Relaxed structures from a DFT study of the reaction Si2H6(g) + H* → SiH3* + SiH4(g) (exchange with a surface group; the molecule's Si atom gives one of its own H atoms to the leaving group, and takes the surface's) at a surface Si atom on H-covered Si(001)-2×1, strained by +3.0% in its plane

They can include metastable forms and reference structures, such as a clean host or a free molecule. Learned potentials proposed many of the starting structures, and made any amorphous part.

A slab (H54Si114), relaxed in r2SCAN+rVV10 with the first 64 atoms held:
168
Lattice="15.836 0 0 0 15.836 0 0 0 27.5" pbc="T T F"
H 1.98 0.826 6
H 5.939 0.826 6
H 9.898 0.826 6
H 13.857 0.826 6
H 1.98 3.134 6
H 5.939 3.134 6
H 9.898 3.134 6
H 13.857 3.134 6
H 1.98 4.785 6
H 5.939 4.785 6
H 9.898 4.785 6
H 13.857 4.785 6
H 1.98 7.093 6
H 5.939 7.093 6
H 9.898 7.093 6
H 13.857 7.093 6
H 1.98 8.743 6
H 5.939 8.743 6
H 9.898 8.743 6
H 13.857 8.743 6
H 1.98 11.052 6
H 5.939 11.052 6
H 9.898 11.052 6
H 13.857 11.052 6
H 1.98 12.703 6
H 5.939 12.703 6
H 9.898 12.703 6
H 13.857 12.703 6
H 1.98 15.011 6
H 5.939 15.011 6
H 9.898 15.011 6
H 13.857 15.011 6
Si 1.98 1.98 6.942
Si 5.939 1.98 6.942
Si 9.898 1.98 6.942
Si 13.857 1.98 6.942
Si 1.98 5.939 6.942
Si 5.939 5.939 6.942
Si 9.898 5.939 6.942
Si 13.857 5.939 6.942
Si 1.98 9.898 6.942
Si 5.939 9.898 6.942
Si 9.898 9.898 6.942
Si 13.857 9.898 6.942
Si 1.98 13.857 6.942
Si 5.939 13.857 6.942
Si 9.898 13.857 6.942
Si 13.857 13.857 6.942
Si 0 1.98 8.273
Si 3.959 1.98 8.273
Si 7.918 1.98 8.273
Si 11.877 1.98 8.273
Si 0 5.939 8.273
Si 3.959 5.939 8.273
Si 7.918 5.939 8.273
Si 11.877 5.939 8.273
Si 0 9.898 8.273
Si 3.959 9.898 8.273
Si 7.918 9.898 8.273
Si 11.877 9.898 8.273
Si 0 13.857 8.273
Si 3.959 13.857 8.273
Si 7.918 13.857 8.273
Si 11.877 13.857 8.273
Si 3.992 0 9.601
Si 7.885 0 9.601
Si 11.91 0 9.6
Si 15.804 0 9.6
Si 3.993 3.959 9.601
Si 7.884 3.959 9.601
Si 11.909 3.958 9.599
Si 15.804 3.958 9.599
Si 3.993 7.918 9.601
Si 7.885 7.918 9.601
Si 11.909 7.918 9.6
Si 15.804 7.918 9.6
Si 3.993 11.877 9.601
Si 7.884 11.877 9.601
Si 11.909 11.878 9.599
Si 15.804 11.878 9.599
Si 1.98 0 10.835
Si 9.897 0 10.835
Si 1.98 3.958 10.834
Si 9.897 3.958 10.834
Si 1.98 7.918 10.836
Si 9.897 7.918 10.835
Si 1.98 11.878 10.834
Si 9.897 11.878 10.834
Si 5.938 0 11.023
Si 13.857 0 11.02
Si 5.938 3.961 11.025
Si 13.856 3.956 11.017
Si 5.939 7.918 11.024
Si 13.857 7.918 11.019
Si 5.939 11.875 11.025
Si 13.857 11.88 11.017
Si 1.98 1.98 12.113
Si 9.897 1.98 12.113
Si 1.979 5.937 12.112
Si 9.897 5.937 12.112
Si 1.98 9.899 12.112
Si 9.898 9.899 12.112
Si 1.98 13.856 12.113
Si 9.897 13.856 12.113
Si 5.938 1.98 12.402
Si 13.856 1.979 12.399
Si 5.938 5.941 12.407
Si 13.857 5.934 12.392
Si 5.939 9.895 12.406
Si 13.857 9.902 12.392
Si 5.938 13.856 12.402
Si 13.857 13.857 12.398
Si 0.129 1.979 13.595
Si 3.829 1.98 13.597
Si 8.048 1.98 13.597
Si 11.748 1.979 13.595
Si 0.124 5.934 13.588
Si 3.827 5.937 13.6
Si 8.05 5.937 13.601
Si 11.753 5.934 13.588
Si 0.125 9.902 13.588
Si 3.827 9.899 13.601
Si 8.051 9.9 13.6
Si 11.753 9.902 13.588
Si 0.129 13.857 13.595
Si 3.828 13.856 13.597
Si 8.048 13.856 13.597
Si 11.748 13.857 13.595
Si 0.768 0 14.77
Si 3.189 0 14.771
Si 8.688 0 14.771
Si 11.109 0 14.77
Si 0.766 3.959 14.77
Si 3.187 3.958 14.775
Si 8.69 3.958 14.775
Si 11.111 3.959 14.77
Si 0.748 7.918 14.757
Si 3.163 7.918 14.755
Si 8.715 7.919 14.755
Si 11.13 7.918 14.757
Si 0.766 11.877 14.77
Si 3.188 11.878 14.775
Si 8.69 11.878 14.775
Si 11.111 11.877 14.77
H 5.932 6.217 16.016
H 5.943 9.614 15.988
H 0.274 0 16.18
H 3.681 0 16.182
H 8.196 0 16.182
H 11.603 0 16.18
H 0.269 3.961 16.179
H 3.679 3.958 16.186
H 8.199 3.957 16.186
H 11.607 3.961 16.179
H 0.263 7.918 16.17
H 3.613 7.917 16.182
H 8.264 7.919 16.181
H 11.614 7.918 16.171
H 0.27 11.875 16.179
H 3.679 11.88 16.186
H 8.198 11.879 16.185
H 11.608 11.876 16.179
Si 5.945 6.753 17.405
Si 5.935 9.102 17.387
H 4.749 6.229 18.113
H 7.162 6.238 18.085
H 4.721 9.629 18.061
H 7.135 9.64 18.079

A slab (H54Si114), relaxed in r2SCAN+rVV10 with the first 64 atoms held:
168
Lattice="15.836 0 0 0 15.836 0 0 0 27.5" pbc="T T F"
H 1.98 0.826 6
H 5.939 0.826 6
H 9.898 0.826 6
H 13.857 0.826 6
H 1.98 3.134 6
H 5.939 3.134 6
H 9.898 3.134 6
H 13.857 3.134 6
H 1.98 4.785 6
H 5.939 4.785 6
H 9.898 4.785 6
H 13.857 4.785 6
H 1.98 7.093 6
H 5.939 7.093 6
H 9.898 7.093 6
H 13.857 7.093 6
H 1.98 8.743 6
H 5.939 8.743 6
H 9.898 8.743 6
H 13.857 8.743 6
H 1.98 11.052 6
H 5.939 11.052 6
H 9.898 11.052 6
H 13.857 11.052 6
H 1.98 12.703 6
H 5.939 12.703 6
H 9.898 12.703 6
H 13.857 12.703 6
H 1.98 15.011 6
H 5.939 15.011 6
H 9.898 15.011 6
H 13.857 15.011 6
Si 1.98 1.98 6.942
Si 5.939 1.98 6.942
Si 9.898 1.98 6.942
Si 13.857 1.98 6.942
Si 1.98 5.939 6.942
Si 5.939 5.939 6.942
Si 9.898 5.939 6.942
Si 13.857 5.939 6.942
Si 1.98 9.898 6.942
Si 5.939 9.898 6.942
Si 9.898 9.898 6.942
Si 13.857 9.898 6.942
Si 1.98 13.857 6.942
Si 5.939 13.857 6.942
Si 9.898 13.857 6.942
Si 13.857 13.857 6.942
Si 0 1.98 8.273
Si 3.959 1.98 8.273
Si 7.918 1.98 8.273
Si 11.877 1.98 8.273
Si 0 5.939 8.273
Si 3.959 5.939 8.273
Si 7.918 5.939 8.273
Si 11.877 5.939 8.273
Si 0 9.898 8.273
Si 3.959 9.898 8.273
Si 7.918 9.898 8.273
Si 11.877 9.898 8.273
Si 0 13.857 8.273
Si 3.959 13.857 8.273
Si 7.918 13.857 8.273
Si 11.877 13.857 8.273
Si 3.991 0 9.599
Si 7.885 0 9.6
Si 11.912 -0.001 9.599
Si 15.803 0 9.6
Si 3.992 3.959 9.601
Si 7.885 3.96 9.601
Si 11.91 3.96 9.601
Si 15.803 3.959 9.601
Si 3.992 7.917 9.601
Si 7.885 7.918 9.601
Si 11.91 7.917 9.601
Si 15.803 7.917 9.601
Si 3.991 11.877 9.6
Si 7.885 11.877 9.6
Si 11.912 11.878 9.599
Si 15.804 11.877 9.6
Si 1.979 0 10.835
Si 1.98 3.959 10.836
Si 9.897 3.961 10.836
Si 1.98 7.917 10.836
Si 9.897 7.916 10.836
Si 1.98 11.876 10.835
Si 9.899 11.879 10.831
Si 9.899 15.834 10.831
Si 5.937 -0.001 11.019
Si 13.857 0 11.021
Si 5.938 3.961 11.023
Si 13.856 3.959 11.022
Si 5.938 7.917 11.023
Si 13.856 7.917 11.022
Si 5.937 11.878 11.02
Si 13.857 11.877 11.02
Si 1.979 1.979 12.113
Si 9.901 1.977 12.106
Si 1.981 5.938 12.116
Si 9.895 5.939 12.121
Si 1.98 9.897 12.114
Si 9.901 9.9 12.106
Si 1.98 13.856 12.113
Si 9.898 13.857 12.111
Si 5.936 1.978 12.395
Si 13.856 1.979 12.4
Si 5.937 5.939 12.406
Si 13.855 5.938 12.403
Si 5.936 9.898 12.397
Si 13.857 9.898 12.399
Si 5.938 13.856 12.399
Si 13.857 13.856 12.4
Si 0.13 1.979 13.596
Si 3.829 1.979 13.596
Si 8.048 1.973 13.58
Si 11.747 1.979 13.594
Si 0.129 5.937 13.596
Si 3.829 5.938 13.603
Si 8.044 5.94 13.608
Si 11.746 5.938 13.602
Si 0.129 9.897 13.595
Si 3.829 9.897 13.598
Si 8.048 9.904 13.581
Si 11.748 9.899 13.593
Si 0.13 13.856 13.595
Si 3.829 13.856 13.596
Si 8.047 13.857 13.593
Si 11.747 13.857 13.595
Si 0.769 0 14.77
Si 3.19 -0.001 14.77
Si 8.686 0.001 14.766
Si 11.107 0 14.769
Si 8.685 3.946 14.758
Si 0.768 3.958 14.771
Si 3.19 3.957 14.774
Si 11.105 3.955 14.774
Si 0.766 7.918 14.77
Si 3.187 7.918 14.774
Si 8.69 7.933 14.759
Si 11.11 7.922 14.772
Si 0.768 11.877 14.77
Si 3.19 11.877 14.771
Si 8.686 11.877 14.766
Si 11.108 11.877 14.769
H 6.118 5.888 16.144
H 0.275 -0.001 16.18
H 3.683 0 16.181
H 8.19 0.007 16.175
H 11.598 0 16.18
H 8.175 3.897 16.161
H 11.591 3.95 16.187
H 0.274 3.957 16.181
H 3.679 3.953 16.185
H 0.273 7.919 16.18
H 3.669 7.92 16.187
H 11.596 7.928 16.184
H 8.194 7.982 16.167
H 0.274 11.877 16.18
H 3.682 11.878 16.182
H 8.191 11.871 16.176
H 11.6 11.877 16.179
H 9.473 5.993 17.405
Si 6.274 6.238 17.582
H 6.017 7.692 17.739
H 5.243 5.494 18.353
Si 8.406 5.702 18.399
H 8.484 4.265 18.765
H 8.671 6.512 19.617

A slab (H54Si114), relaxed in r2SCAN+rVV10 with the first 64 atoms held:
168
Lattice="15.836 0 0 0 15.836 0 0 0 27.5" pbc="T T F"
H 1.98 0.826 6
H 5.939 0.826 6
H 9.898 0.826 6
H 13.857 0.826 6
H 1.98 3.134 6
H 5.939 3.134 6
H 9.898 3.134 6
H 13.857 3.134 6
H 1.98 4.785 6
H 5.939 4.785 6
H 9.898 4.785 6
H 13.857 4.785 6
H 1.98 7.093 6
H 5.939 7.093 6
H 9.898 7.093 6
H 13.857 7.093 6
H 1.98 8.743 6
H 5.939 8.743 6
H 9.898 8.743 6
H 13.857 8.743 6
H 1.98 11.052 6
H 5.939 11.052 6
H 9.898 11.052 6
H 13.857 11.052 6
H 1.98 12.703 6
H 5.939 12.703 6
H 9.898 12.703 6
H 13.857 12.703 6
H 1.98 15.011 6
H 5.939 15.011 6
H 9.898 15.011 6
H 13.857 15.011 6
Si 1.98 1.98 6.942
Si 5.939 1.98 6.942
Si 9.898 1.98 6.942
Si 13.857 1.98 6.942
Si 1.98 5.939 6.942
Si 5.939 5.939 6.942
Si 9.898 5.939 6.942
Si 13.857 5.939 6.942
Si 1.98 9.898 6.942
Si 5.939 9.898 6.942
Si 9.898 9.898 6.942
Si 13.857 9.898 6.942
Si 1.98 13.857 6.942
Si 5.939 13.857 6.942
Si 9.898 13.857 6.942
Si 13.857 13.857 6.942
Si 0 1.98 8.273
Si 3.959 1.98 8.273
Si 7.918 1.98 8.273
Si 11.877 1.98 8.273
Si 0 5.939 8.273
Si 3.959 5.939 8.273
Si 7.918 5.939 8.273
Si 11.877 5.939 8.273
Si 0 9.898 8.273
Si 3.959 9.898 8.273
Si 7.918 9.898 8.273
Si 11.877 9.898 8.273
Si 0 13.857 8.273
Si 3.959 13.857 8.273
Si 7.918 13.857 8.273
Si 11.877 13.857 8.273
Si 3.991 0 9.6
Si 7.885 0 9.6
Si 11.911 0 9.6
Si 15.803 0 9.601
Si 3.992 3.959 9.601
Si 7.884 3.959 9.601
Si 11.91 3.959 9.6
Si 15.803 3.959 9.601
Si 3.992 7.918 9.601
Si 7.885 7.918 9.601
Si 11.91 7.918 9.601
Si 15.803 7.918 9.601
Si 3.992 11.877 9.6
Si 7.885 11.877 9.6
Si 11.911 11.878 9.599
Si 15.804 11.877 9.6
Si 1.98 0 10.835
Si 9.899 -0.001 10.832
Si 1.98 3.959 10.835
Si 9.897 3.96 10.835
Si 1.98 7.917 10.836
Si 9.897 7.917 10.836
Si 1.98 11.877 10.835
Si 9.899 11.879 10.832
Si 5.937 -0.001 11.02
Si 13.857 0 11.022
Si 5.938 3.961 11.023
Si 13.856 3.958 11.021
Si 5.938 7.917 11.023
Si 13.856 7.917 11.022
Si 5.938 11.877 11.021
Si 13.857 11.878 11.02
Si 1.98 1.98 12.114
Si 9.9 1.978 12.109
Si 1.981 5.938 12.115
Si 9.896 5.938 12.116
Si 1.98 9.897 12.113
Si 9.9 9.899 12.109
Si 1.98 13.856 12.113
Si 9.898 13.857 12.112
Si 5.936 1.979 12.397
Si 13.856 1.98 12.401
Si 5.937 5.94 12.405
Si 13.856 5.936 12.4
Si 5.936 9.898 12.399
Si 13.857 9.899 12.397
Si 5.938 13.856 12.4
Si 13.857 13.857 12.4
Si 0.13 1.98 13.596
Si 3.829 1.98 13.597
Si 8.047 1.976 13.585
Si 11.746 1.98 13.596
Si 0.128 5.937 13.595
Si 3.829 5.938 13.602
Si 8.045 5.938 13.602
Si 11.747 5.936 13.597
Si 0.128 9.899 13.593
Si 3.829 9.897 13.598
Si 8.049 9.903 13.587
Si 11.75 9.9 13.593
Si 0.13 13.857 13.595
Si 3.829 13.856 13.596
Si 8.047 13.857 13.595
Si 11.747 13.857 13.595
Si 0.768 0 14.77
Si 3.19 0 14.771
Si 8.686 0.001 14.768
Si 11.107 0 14.77
Si 0.768 3.959 14.772
Si 3.191 3.958 14.775
Si 8.682 3.951 14.765
Si 11.104 3.957 14.774
Si 0.762 7.918 14.766
Si 3.182 7.918 14.771
Si 8.696 7.926 14.755
Si 11.114 7.92 14.767
Si 0.768 11.877 14.77
Si 3.189 11.877 14.772
Si 8.687 11.877 14.769
Si 11.109 11.877 14.77
H 0.276 -0.001 16.181
H 3.683 0 16.181
H 8.191 0.004 16.177
H 11.599 0 16.18
H 8.176 3.925 16.169
H 0.274 3.958 16.182
H 3.682 3.956 16.185
H 11.594 3.956 16.185
H 0.27 7.919 16.177
H 3.656 7.92 16.186
H 11.597 7.921 16.181
H 8.214 7.956 16.169
H 0.274 11.876 16.18
H 3.681 11.878 16.182
H 8.193 11.873 16.179
H 11.602 11.876 16.18
H 6.224 6.093 16.266
Si 6.188 6.48 17.703
H 5.727 7.889 17.795
H 9.098 5.204 18.143
H 5.193 5.614 18.385
H 9.044 7.563 18.623
Si 8.284 6.293 18.74
H 8.09 5.996 20.183

A slab (H50Si113), relaxed in r2SCAN+rVV10 with the first 64 atoms held:
163
Lattice="15.836 0 0 0 15.836 0 0 0 27.5" pbc="T T F"
H 1.98 0.826 6
H 5.939 0.826 6
H 9.898 0.826 6
H 13.857 0.826 6
H 1.98 3.134 6
H 5.939 3.134 6
H 9.898 3.134 6
H 13.857 3.134 6
H 1.98 4.785 6
H 5.939 4.785 6
H 9.898 4.785 6
H 13.857 4.785 6
H 1.98 7.093 6
H 5.939 7.093 6
H 9.898 7.093 6
H 13.857 7.093 6
H 1.98 8.743 6
H 5.939 8.743 6
H 9.898 8.743 6
H 13.857 8.743 6
H 1.98 11.052 6
H 5.939 11.052 6
H 9.898 11.052 6
H 13.857 11.052 6
H 1.98 12.703 6
H 5.939 12.703 6
H 9.898 12.703 6
H 13.857 12.703 6
H 1.98 15.011 6
H 5.939 15.011 6
H 9.898 15.011 6
H 13.857 15.011 6
Si 1.98 1.98 6.942
Si 5.939 1.98 6.942
Si 9.898 1.98 6.942
Si 13.857 1.98 6.942
Si 1.98 5.939 6.942
Si 5.939 5.939 6.942
Si 9.898 5.939 6.942
Si 13.857 5.939 6.942
Si 1.98 9.898 6.942
Si 5.939 9.898 6.942
Si 9.898 9.898 6.942
Si 13.857 9.898 6.942
Si 1.98 13.857 6.942
Si 5.939 13.857 6.942
Si 9.898 13.857 6.942
Si 13.857 13.857 6.942
Si 0 1.98 8.273
Si 3.959 1.98 8.273
Si 7.918 1.98 8.273
Si 11.877 1.98 8.273
Si 0 5.939 8.273
Si 3.959 5.939 8.273
Si 7.918 5.939 8.273
Si 11.877 5.939 8.273
Si 0 9.898 8.273
Si 3.959 9.898 8.273
Si 7.918 9.898 8.273
Si 11.877 9.898 8.273
Si 0 13.857 8.273
Si 3.959 13.857 8.273
Si 7.918 13.857 8.273
Si 11.877 13.857 8.273
Si 3.992 0 9.6
Si 7.885 -0.001 9.601
Si 11.91 0.001 9.6
Si 15.803 0 9.601
Si 3.993 3.96 9.599
Si 7.886 3.958 9.601
Si 11.91 3.959 9.599
Si 15.803 3.959 9.601
Si 3.99 7.918 9.601
Si 7.884 7.917 9.601
Si 11.91 7.918 9.601
Si 15.803 7.919 9.602
Si 3.993 11.876 9.6
Si 7.886 11.877 9.601
Si 11.911 11.879 9.6
Si 15.804 11.877 9.601
Si 1.98 0 10.835
Si 9.897 0 10.835
Si 1.981 3.96 10.835
Si 9.899 3.956 10.832
Si 1.979 7.918 10.834
Si 9.897 7.917 10.834
Si 1.98 11.877 10.835
Si 9.899 11.879 10.832
Si 5.938 0 11.022
Si 13.856 0.001 11.022
Si 5.939 3.959 11.02
Si 13.856 3.959 11.022
Si 5.937 7.917 11.022
Si 13.856 7.919 11.022
Si 5.939 11.877 11.022
Si 13.856 11.879 11.021
Si 1.98 1.98 12.111
Si 9.897 1.98 12.114
Si 1.979 5.939 12.114
Si 9.898 5.936 12.108
Si 1.979 9.897 12.113
Si 9.898 9.899 12.107
Si 1.979 13.855 12.113
Si 9.898 13.857 12.113
Si 5.938 1.98 12.399
Si 13.857 1.98 12.4
Si 5.937 5.938 12.399
Si 13.854 5.938 12.4
Si 5.936 9.896 12.4
Si 13.856 9.899 12.399
Si 5.938 13.855 12.398
Si 13.855 13.857 12.399
Si 0.129 1.979 13.593
Si 3.828 1.98 13.594
Si 8.047 1.979 13.595
Si 11.746 1.98 13.596
Si 0.128 5.939 13.594
Si 3.829 5.94 13.597
Si 8.049 5.938 13.587
Si 11.746 5.937 13.595
Si 0.128 9.899 13.593
Si 3.829 9.896 13.598
Si 8.049 9.897 13.586
Si 11.743 9.9 13.593
Si 0.131 13.856 13.594
Si 3.829 13.855 13.594
Si 8.046 13.855 13.595
Si 11.746 13.856 13.595
Si 0.768 0 14.77
Si 3.191 0 14.769
Si 8.685 -0.001 14.769
Si 11.108 0 14.77
Si 0.769 3.959 14.77
Si 3.19 3.96 14.771
Si 8.684 3.959 14.768
Si 11.105 3.959 14.771
Si 0.765 7.919 14.768
Si 3.186 7.918 14.774
Si 8.682 7.919 14.77
Si 11.103 7.918 14.766
Si 0.769 11.877 14.77
Si 3.19 11.877 14.771
Si 8.683 11.876 14.769
Si 11.106 11.876 14.771
H 0.277 0 16.18
H 11.598 0.002 16.18
H 0.277 3.961 16.181
H 3.682 3.961 16.182
H 8.193 3.957 16.179
H 11.596 3.96 16.182
H 0.275 7.918 16.179
H 3.668 7.917 16.187
H 11.593 7.916 16.178
H 0.278 11.877 16.181
H 3.684 11.878 16.181
H 8.187 11.876 16.177
H 11.597 11.874 16.182
H 3.683 15.834 16.179
H 8.193 15.834 16.179
H 6.376 7.985 16.921
Si 7.862 7.918 16.958
H 8.264 6.677 17.67
H 8.37 9.09 17.717
